Relaxed structures: I41/a BaMoO4(001) on F-43m GaAs(110)

3 cells of BaMoO4(001) on 4 of GaAs(110), with [110] along [1-10]; the film is strained by +1.1% and −4.7% in the plane and +2.2% along its normal. The learned potential PET-MAD placed the film on the substrate, for up to three pairs of terminations. DFT then relaxed up to 6 Å on each side of the interface, with the rest of the substrate held and the rest of the film rigid, and the same atoms of each slab alone.

The interface (48 As, 18 Ba, 48 Ga, 18 Mo and 72 O atoms), relaxed in r2SCAN+rVV10:
204
Lattice="-7.9899 0 0 -3.9949 -11.2994 0 0 0 56" pbc="T T F"
As -7.998 -10.071 6.943
As -4.003 -10.071 6.943
As -7.998 -4.421 6.943
As -4.003 -4.421 6.943
Ga -9.995 -8.879 7.613
Ga -6 -8.879 7.613
Ga -6 -3.229 7.613
Ga -2.005 -3.229 7.613
Ga -7.991 -11.285 9.097
Ga -3.996 -11.285 9.097
Ga -7.991 -5.635 9.097
Ga -3.996 -5.635 9.097
As -9.99 -7.053 9.197
As -5.995 -7.053 9.197
As -5.995 -1.403 9.197
As -2 -1.403 9.197
As -7.991 -9.912 11.163
As -3.996 -9.912 11.163
Ga -9.988 -8.489 11.194
Ga -5.992 -8.489 11.194
As -7.991 -4.263 11.163
As -3.996 -4.263 11.163
Ga -5.992 -2.839 11.194
Ga -1.998 -2.839 11.194
As -9.987 -7.062 13.176
As -5.992 -7.062 13.176
Ga -7.99 -5.65 13.176
Ga -3.995 -5.65 13.176
As -5.992 -1.412 13.176
As -1.998 -1.412 13.176
Ga -3.995 0 13.176
Ga 0 0 13.176
As -7.99 -9.887 15.173
As -3.995 -9.887 15.173
Ga -9.987 -8.475 15.173
Ga -5.992 -8.475 15.173
As -7.99 -4.237 15.173
As -3.995 -4.237 15.173
Ga -5.992 -2.825 15.173
Ga -1.998 -2.825 15.173
As -9.987 -7.062 17.171
As -5.992 -7.062 17.171
Ga -7.99 -5.65 17.171
Ga -3.995 -5.65 17.171
As -5.992 -1.412 17.171
As -1.998 -1.412 17.171
Ga -3.995 0 17.171
Ga 0 0 17.171
As -7.99 -9.887 19.169
As -3.995 -9.887 19.169
Ga -9.987 -8.475 19.169
Ga -5.992 -8.475 19.169
As -7.99 -4.237 19.169
As -3.995 -4.237 19.169
Ga -5.992 -2.825 19.169
Ga -1.998 -2.825 19.169
As -9.987 -7.062 21.166
As -5.992 -7.062 21.166
Ga -7.99 -5.65 21.166
Ga -3.995 -5.65 21.166
As -5.992 -1.412 21.166
As -1.998 -1.412 21.166
Ga -3.995 0 21.166
Ga 0 0 21.166
As -7.99 -9.887 23.163
As -3.995 -9.887 23.163
Ga -9.987 -8.475 23.163
Ga -5.992 -8.475 23.163
As -7.99 -4.237 23.163
As -3.995 -4.237 23.163
Ga -5.992 -2.825 23.163
Ga -1.998 -2.825 23.163
Ga -7.99 -5.718 25.119
Ga -4.003 -5.717 25.119
As -5.989 -1.345 25.118
As -1.991 -1.34 25.127
Ga -7.999 -11.225 25.226
Ga -3.977 -11.238 25.195
As -9.989 -7.134 25.237
As -5.999 -7.126 25.153
As -7.95 -4.232 27.033
As -4.029 -4.16 26.979
Ga -1.972 -2.892 26.982
Ga -6.021 -2.771 27.063
Ga -5.986 -8.504 27.182
As -3.977 -9.886 27.282
As -7.999 -9.912 27.359
Ga -9.978 -8.392 27.415
Ga -4.04 -5.592 28.888
Ga -0.134 -0.381 28.947
Ga -7.881 -5.707 28.951
Ga -3.953 -0.495 29.017
As -5.924 -7.073 29.103
As -1.993 -1.905 29.155
As -6.073 -1.705 29.25
As -9.993 -6.84 29.391
O -4.419 -4.377 30.59
O -7.445 -4.695 30.726
O -4.704 -11.032 30.957
O -3.611 -0.162 31.1
O -10.818 -9.152 31.258
O -8.055 -8.09 31.515
Mo -5.912 -4.344 31.617
Ba -1.919 -4.348 31.862
Ba -5.466 -8.178 32.024
Mo -2.039 -0.344 31.976
Ba -6.07 -0.319 32.123
Mo -9.659 -8.211 32.202
O -6.142 -2.937 32.643
O -1.585 -1.873 32.739
O -5.592 -5.628 32.765
O -2.396 -6.706 32.896
O -6.142 -10.462 33.261
O -9.472 -9.385 33.535
O -8.272 -4.817 34.172
O -3.337 -3.775 34.206
O -4.28 -1.04 34.202
O -4.264 -8.537 34.305
O -7.263 -7.547 34.267
O -7.426 -0.109 34.293
Mo -7.78 -6.17 35.223
Mo -3.794 -2.397 35.223
Mo -3.782 -9.948 35.252
Ba -3.775 -6.16 35.259
Ba -7.814 -2.468 35.262
Ba -7.749 -9.935 35.362
O -5.165 -10.367 36.248
O -10.4 -9.483 36.239
O -9.16 -6.601 36.248
O -6.405 -5.717 36.239
O -5.165 -2.834 36.248
O -2.41 -1.95 36.239
O -7.165 -8.487 37.522
O -4.409 -7.598 37.531
O -3.17 -4.72 37.522
O -8.404 -3.832 37.531
O -7.165 -0.954 37.522
O -4.409 -0.066 37.531
Ba -9.783 -8.046 38.469
Mo -5.79 -8.045 38.541
Ba -5.788 -4.28 38.469
Mo -1.795 -4.279 38.541
Mo -5.79 -0.512 38.541
Ba -1.793 -0.513 38.469
O -10.245 -10.429 39.549
O -6.25 -6.663 39.549
O -2.256 -2.896 39.549
O -5.337 -9.427 39.553
O -9.332 -5.661 39.553
O -5.337 -1.894 39.553
O -8.244 -8.548 40.67
O -3.337 -7.547 40.67
O -4.249 -4.782 40.67
O -7.332 -3.78 40.67
O -8.244 -1.015 40.67
O -3.337 -0.014 40.67
Mo -7.785 -9.929 41.681
Mo -3.79 -6.163 41.681
Mo -7.785 -2.396 41.681
Ba -3.789 -9.932 41.753
Ba -7.784 -6.165 41.753
Ba -3.789 -2.399 41.753
O -9.16 -10.367 42.7
O -6.405 -9.483 42.692
O -5.165 -6.601 42.7
O -2.41 -5.717 42.692
O -1.17 -2.834 42.7
O -6.405 -1.95 42.692
O -3.17 -8.487 43.975
O -8.404 -7.598 43.984
O -7.165 -4.72 43.975
O -4.409 -3.832 43.984
O -3.17 -0.954 43.975
O -0.414 -0.066 43.984
Ba -5.788 -8.047 44.914
Ba -1.793 -4.28 44.914
Ba -5.788 -0.514 44.914
Mo -9.785 -8.045 44.993
Mo -5.79 -4.278 44.993
Mo -1.795 -0.512 44.993
O -6.245 -10.425 45.997
O -9.343 -9.433 45.999
O -10.239 -6.658 45.997
O -5.349 -5.667 45.999
O -6.245 -2.892 45.997
O -1.353 -1.9 45.999
O -4.214 -8.489 47.091
O -7.377 -7.609 47.082
O -8.209 -4.722 47.091
O -3.382 -3.842 47.082
O -4.214 -0.956 47.091
O -7.377 -0.076 47.082
Mo -3.796 -9.934 48.052
Mo -7.791 -6.168 48.052
Mo -3.796 -2.401 48.052
Ba -7.792 -9.931 48.201
Ba -3.797 -6.165 48.201
Ba -7.792 -2.398 48.201
O -5.187 -10.314 49.052
O -10.393 -9.557 49.052
O -9.182 -6.548 49.052
O -6.399 -5.79 49.052
O -5.187 -2.781 49.052
O -2.404 -2.024 49.052

The strained slab of I41/a BaMoO4(001) alone (18 Ba, 18 Mo and 72 O atoms), relaxed in r2SCAN+rVV10:
108
Lattice="-7.9899 0 0 -3.9949 -11.2994 0 0 0 32" pbc="T T F"
O -3.181 -8.436 7.064
O -8.387 -7.686 7.059
O -7.184 -4.661 7.065
O -4.399 -3.908 7.058
O -3.189 -0.891 7.067
O -0.402 -0.15 7.06
Ba -5.788 -8.049 7.912
Ba -1.798 -4.281 7.912
Ba -5.792 -0.514 7.912
Mo -9.779 -8.055 8.062
Mo -5.789 -4.284 8.06
Mo -1.793 -0.518 8.064
O -6.196 -10.371 9.027
O -9.367 -9.493 9.036
O -10.194 -6.606 9.02
O -5.371 -5.725 9.028
O -6.201 -2.839 9.024
O -1.382 -1.96 9.033
O -4.234 -8.541 10.116
O -7.336 -7.552 10.114
O -8.23 -4.776 10.115
O -3.343 -3.786 10.115
O -4.235 -1.009 10.115
O -7.337 -0.019 10.114
Mo -3.782 -9.929 11.119
Mo -7.778 -6.162 11.119
Mo -3.783 -2.396 11.119
Ba -7.778 -9.932 11.201
Ba -3.783 -6.165 11.2
Ba -7.779 -2.399 11.2
O -5.157 -10.367 12.139
O -10.392 -9.483 12.13
O -9.152 -6.601 12.139
O -6.398 -5.717 12.13
O -5.157 -2.835 12.139
O -2.402 -1.95 12.13
O -7.157 -8.487 13.413
O -4.401 -7.599 13.422
O -3.162 -4.721 13.413
O -8.396 -3.832 13.422
O -7.157 -0.954 13.413
O -4.401 -0.066 13.422
Ba -9.775 -8.047 14.36
Mo -5.782 -8.045 14.431
Ba -5.78 -4.28 14.36
Mo -1.787 -4.279 14.431
Mo -5.782 -0.512 14.431
Ba -1.785 -0.514 14.36
O -10.238 -10.43 15.44
O -5.329 -9.427 15.443
O -6.243 -6.663 15.44
O -9.324 -5.661 15.443
O -2.248 -2.897 15.44
O -5.329 -1.894 15.443
O -8.236 -8.548 16.561
O -3.329 -7.547 16.561
O -4.241 -4.782 16.561
O -7.324 -3.78 16.561
O -8.236 -1.015 16.561
O -3.329 -0.014 16.561
Mo -7.777 -9.929 17.571
Ba -3.782 -9.932 17.644
Ba -7.777 -6.166 17.644
Mo -3.782 -6.163 17.571
Mo -7.777 -2.396 17.571
Ba -3.782 -2.399 17.644
O -9.152 -10.367 18.591
O -6.397 -9.483 18.582
O -5.157 -6.601 18.591
O -2.402 -5.717 18.582
O -1.162 -2.835 18.591
O -6.397 -1.95 18.582
O -3.162 -8.487 19.865
O -8.396 -7.599 19.874
O -7.157 -4.721 19.865
O -4.401 -3.832 19.874
O -3.162 -0.954 19.865
O -0.406 -0.066 19.874
Ba -5.78 -8.047 20.805
Ba -1.785 -4.281 20.805
Ba -5.78 -0.514 20.805
Mo -9.777 -8.045 20.883
Mo -5.782 -4.279 20.883
Mo -1.787 -0.512 20.883
O -6.237 -10.425 21.887
O -9.336 -9.433 21.89
O -10.232 -6.659 21.887
O -5.341 -5.667 21.89
O -6.237 -2.892 21.887
O -1.346 -1.9 21.89
O -4.206 -8.489 22.982
O -7.37 -7.609 22.973
O -8.201 -4.722 22.982
O -3.375 -3.842 22.973
O -4.206 -0.956 22.982
O -7.37 -0.076 22.973
Mo -3.788 -9.934 23.943
Mo -7.783 -6.168 23.943
Mo -3.788 -2.401 23.943
Ba -7.784 -9.931 24.091
Ba -3.789 -6.165 24.091
Ba -7.784 -2.399 24.091
O -5.179 -10.315 24.942
O -10.386 -9.557 24.942
O -9.174 -6.548 24.942
O -6.391 -5.79 24.942
O -5.179 -2.782 24.942
O -2.396 -2.024 24.942
